Relaxed structures: Im-3m Cs(111) on P63/mmc Co(0001)

1 cell of Cs(111) on 12 of Co(0001), with [1-10] along [1-100]; the film is strained by −1.9% and −1.9% in the plane and +2.0% along its normal. The learned potential PET-MAD placed the film on the substrate, for up to three pairs of terminations. DFT then relaxed up to 6 Å on each side of the interface, with the rest of the substrate held and the rest of the film rigid, and the same atoms of each slab alone.

The interface (Co72Cs7), relaxed in r2SCAN+rVV10:
79
Lattice="0 8.5434 0 -7.3988 -4.2717 0 0 0 38.4" pbc="T T F"
Co -4.933 -2.848 7.643
Co -6.166 -0.712 7.643
Co -3.699 -0.712 7.643
Co -1.233 -0.712 7.643
Co -4.933 1.424 7.643
Co -2.466 1.424 7.643
Co 0 1.424 7.643
Co -6.166 3.56 7.643
Co -3.699 3.56 7.643
Co -1.233 3.56 7.643
Co -2.466 5.696 7.643
Co 0 5.696 7.643
Co -6.166 -3.56 9.644
Co -4.933 -1.424 9.644
Co -2.466 -1.424 9.644
Co -6.166 0.712 9.644
Co -3.699 0.712 9.644
Co -1.233 0.712 9.644
Co -4.933 2.848 9.644
Co -2.466 2.848 9.644
Co 0 2.848 9.644
Co -3.699 4.984 9.644
Co -1.233 4.984 9.644
Co 0 7.119 9.644
Co -4.933 -2.848 11.645
Co -6.166 -0.712 11.645
Co -3.699 -0.712 11.645
Co -1.233 -0.712 11.645
Co -4.933 1.424 11.645
Co -2.466 1.424 11.645
Co 0 1.424 11.645
Co -6.166 3.56 11.645
Co -3.699 3.56 11.645
Co -1.233 3.56 11.645
Co -2.466 5.696 11.645
Co 0 5.696 11.645
Co -7.395 -1.429 13.611
Co -4.925 -1.427 13.612
Co -6.161 0.709 13.611
Co -3.695 0.709 13.611
Co -1.228 0.709 13.615
Co -7.393 2.845 13.614
Co -4.93 2.846 13.611
Co -2.461 2.844 13.613
Co -6.161 4.98 13.612
Co -3.693 4.981 13.612
Co -1.228 4.979 13.611
Co -2.461 7.117 13.612
Co -7.385 -2.854 15.689
Co -6.157 -0.721 15.673
Co -3.684 -0.717 15.685
Co -7.392 1.42 15.679
Co -4.916 1.42 15.68
Co -2.455 1.416 15.682
Co -6.153 3.555 15.693
Co -3.689 3.55 15.68
Co -1.22 3.556 15.687
Co -4.926 5.686 15.677
Co -2.452 5.692 15.685
Co -1.223 7.823 15.689
Co -7.392 -1.431 17.628
Co -4.92 -1.44 17.593
Co -6.161 0.714 17.578
Co -3.683 0.71 17.625
Co -1.226 0.71 17.606
Co -7.387 2.837 17.618
Co -4.925 2.84 17.632
Co -2.453 2.836 17.607
Co -6.152 4.979 17.639
Co -3.694 4.983 17.589
Co -1.219 4.981 17.63
Co -2.46 7.113 17.638
Cs -5.518 -0.143 20.641
Cs -0.514 -0.143 20.845
Cs -3.033 4.143 20.767
Cs -5.236 -0.12 25.184
Cs -2.761 4.159 27.068
Cs -0.301 -0.118 28.812
Cs -5.229 -0.107 30.559

The strained slab of Im-3m Cs(111) alone (Cs7), relaxed in r2SCAN+rVV10:
7
Lattice="0 8.5434 0 -7.3988 -4.2717 0 0 0 24" pbc="T T F"
Cs -5.184 -0.054 6.644
Cs -2.725 4.207 8.372
Cs -0.258 -0.066 10.107
Cs -5.193 -0.072 11.982
Cs -2.718 4.208 13.865
Cs -0.258 -0.07 15.61
Cs -5.186 -0.058 17.356
